Relaxed structures: Fm-3m TiN(100) on Pca21 PtGeSe(010)

4 cells of TiN(100) on 1 of PtGeSe(010), with [01-1] along [001]; the film is strained by +0.9% and +0.4% in the plane and +0.0% along its normal. The learned potential PET-MAD placed the film on the substrate, for up to three pairs of terminations. DFT then relaxed up to 6 Å on each side of the interface, with the rest of the substrate held and the rest of the film rigid, and the same atoms of each slab alone.

The interface (16 Ge, 24 N, 16 Pt, 16 Se and 24 Ti atoms), relaxed in r2SCAN+rVV10:
96
Lattice="6.0099 0 0 0 6.0374 0 0 0 50.4" pbc="T T F"
Se 0.707 3.715 7.288
Se 3.711 5.343 7.29
Pt 2.983 3.028 8.168
Pt 5.991 6.031 8.166
Ge 2.283 0.704 8.702
Ge 5.288 2.317 8.702
Ge 2.249 3.743 10.347
Ge 5.253 5.313 10.344
Pt 6.002 3.059 11
Pt 2.996 5.999 11
Se 0.676 0.713 11.745
Se 3.685 2.306 11.746
Se 0.693 3.721 13.422
Se 3.698 5.335 13.422
Pt 0.022 0.053 14.174
Pt 3.027 2.965 14.174
Ge 2.297 0.715 14.875
Ge 5.302 2.304 14.875
Ge 2.297 3.734 16.399
Ge 5.302 5.322 16.399
Pt 0.022 3.072 17.101
Pt 3.027 5.984 17.101
Se 0.693 0.702 17.852
Se 3.698 2.316 17.852
Se 0.693 3.721 19.515
Se 3.698 5.335 19.515
Pt 0.022 0.053 20.266
Pt 3.027 2.965 20.266
Ge 2.297 0.715 20.967
Ge 5.302 2.304 20.967
Ge 2.297 3.734 22.492
Ge 5.302 5.322 22.492
Pt 0.022 3.072 23.193
Pt 3.027 5.984 23.193
Se 0.693 0.702 23.945
Se 3.698 2.316 23.945
Se 0.698 3.719 25.605
Se 3.702 5.334 25.604
Pt 0.009 0.034 26.365
Pt 3.014 2.98 26.365
Ge 2.272 0.734 27.012
Ge 5.277 2.28 27.011
Ge 2.318 3.76 28.63
Ge 5.323 5.287 28.629
Pt 0.069 3.032 29.252
Pt 3.074 6.015 29.252
Se 0.783 0.665 29.993
Se 3.788 2.341 29.992
N 2.109 4.506 32.526
N 5.114 4.517 32.526
Ti 0.61 0.006 32.561
N 2.112 1.499 32.608
N 5.117 1.487 32.607
Ti 0.606 3.025 32.605
Ti 3.613 2.98 32.562
Ti 3.613 5.998 32.604
N 0.605 3.008 34.607
N 3.611 3.004 34.626
N 0.606 6.018 34.626
N 3.61 6.014 34.607
Ti 2.108 1.493 34.657
Ti 5.113 1.491 34.657
Ti 2.11 4.508 34.65
Ti 5.115 4.514 34.65
Ti 0.605 3.002 36.728
Ti 3.611 3 36.732
Ti 0.607 6.023 36.732
Ti 3.61 6.02 36.729
N 2.108 1.493 36.774
N 5.113 1.492 36.774
N 2.108 4.511 36.768
N 5.114 4.511 36.768
N 0.607 3.002 38.845
N 3.612 3.002 38.845
N 0.607 6.02 38.845
N 3.612 6.02 38.845
Ti 2.107 1.493 38.874
Ti 5.112 1.493 38.874
Ti 2.107 4.512 38.874
Ti 5.112 4.512 38.874
N 2.11 1.492 40.97
N 5.115 1.492 40.97
Ti 0.606 3.001 40.95
Ti 3.611 3.001 40.95
N 2.11 4.511 40.97
N 5.115 4.511 40.97
Ti 0.606 6.02 40.95
Ti 3.611 6.02 40.95
Ti 2.111 1.491 42.945
Ti 5.115 1.491 42.945
Ti 2.111 4.51 42.945
Ti 5.115 4.51 42.945
N 0.61 3.002 43.12
N 3.614 3.002 43.12
N 0.61 6.021 43.12
N 3.614 6.021 43.12

The slab of Pca21 PtGeSe(010) alone (16 Ge, 16 Pt and 16 Se atoms), relaxed in r2SCAN+rVV10:
48
Lattice="6.0099 0 0 0 6.0374 0 0 0 35.84" pbc="T T F"
Se 0.707 3.715 6.523
Se 3.711 5.343 6.525
Pt 2.983 3.028 7.402
Pt 5.991 6.031 7.4
Ge 2.283 0.704 7.937
Ge 5.288 2.317 7.936
Ge 2.249 3.743 9.581
Ge 5.253 5.313 9.578
Pt 6.002 3.059 10.234
Pt 2.996 5.999 10.235
Se 0.676 0.713 10.979
Se 3.685 2.306 10.98
Se 0.693 3.721 12.656
Se 3.698 5.335 12.656
Pt 0.022 0.053 13.408
Pt 3.027 2.965 13.408
Ge 2.297 0.715 14.109
Ge 5.302 2.304 14.109
Ge 2.297 3.734 15.634
Ge 5.302 5.322 15.634
Pt 0.022 3.072 16.335
Pt 3.027 5.984 16.335
Se 0.693 0.702 17.086
Se 3.698 2.316 17.086
Se 0.693 3.721 18.749
Se 3.698 5.335 18.749
Pt 0.022 0.053 19.5
Pt 3.027 2.965 19.5
Ge 2.297 0.715 20.202
Ge 5.302 2.304 20.202
Ge 2.297 3.734 21.726
Ge 5.302 5.322 21.726
Pt 0.022 3.072 22.427
Pt 3.027 5.984 22.427
Se 0.693 0.702 23.179
Se 3.698 2.316 23.179
Se 0.675 3.726 24.865
Se 3.68 5.332 24.866
Pt 6.007 0.034 25.619
Pt 3.002 2.986 25.619
Ge 2.242 0.738 26.266
Ge 5.247 2.282 26.266
Ge 2.314 3.719 27.898
Ge 5.319 5.338 27.898
Pt 3.013 0.009 28.441
Pt 0.008 3.011 28.441
Se 0.759 0.695 29.333
Se 3.764 2.324 29.334

The strained slab of Fm-3m TiN(100) alone (24 N and 24 Ti atoms), relaxed in r2SCAN+rVV10:
48
Lattice="6.0099 0 0 0 6.0374 0 0 0 24" pbc="T T F"
N 2.097 1.491 6.699
N 5.102 1.491 6.699
N 2.097 4.509 6.699
N 5.102 4.509 6.699
Ti 0.595 2.999 6.863
Ti 3.6 3 6.863
Ti 0.595 6.018 6.863
Ti 3.599 6.019 6.863
N 0.595 3 8.832
N 3.6 3 8.832
N 0.595 6.019 8.832
N 3.599 6.019 8.832
Ti 2.097 1.491 8.867
Ti 5.102 1.491 8.868
Ti 2.097 4.509 8.868
Ti 5.102 4.51 8.868
Ti 0.594 3 10.922
Ti 3.6 3 10.922
Ti 0.595 6.019 10.922
Ti 3.599 6.019 10.922
N 2.097 1.491 10.973
N 5.102 1.491 10.973
N 2.097 4.509 10.973
N 5.102 4.51 10.973
N 0.596 3 13.042
N 3.601 3 13.042
N 0.596 6.019 13.042
N 3.601 6.019 13.042
Ti 2.096 1.492 13.07
Ti 5.101 1.492 13.07
Ti 2.096 4.51 13.07
Ti 5.101 4.51 13.07
Ti 0.595 2.999 15.147
Ti 3.599 2.999 15.147
Ti 0.595 6.018 15.147
Ti 3.599 6.018 15.147
N 2.099 1.49 15.167
N 5.104 1.49 15.167
N 2.099 4.509 15.167
N 5.104 4.509 15.167
Ti 2.099 1.489 17.141
Ti 5.104 1.489 17.141
Ti 2.099 4.508 17.141
Ti 5.104 4.508 17.141
N 0.598 3.001 17.317
N 3.603 3.001 17.317
N 0.598 6.019 17.317
N 3.603 6.019 17.317
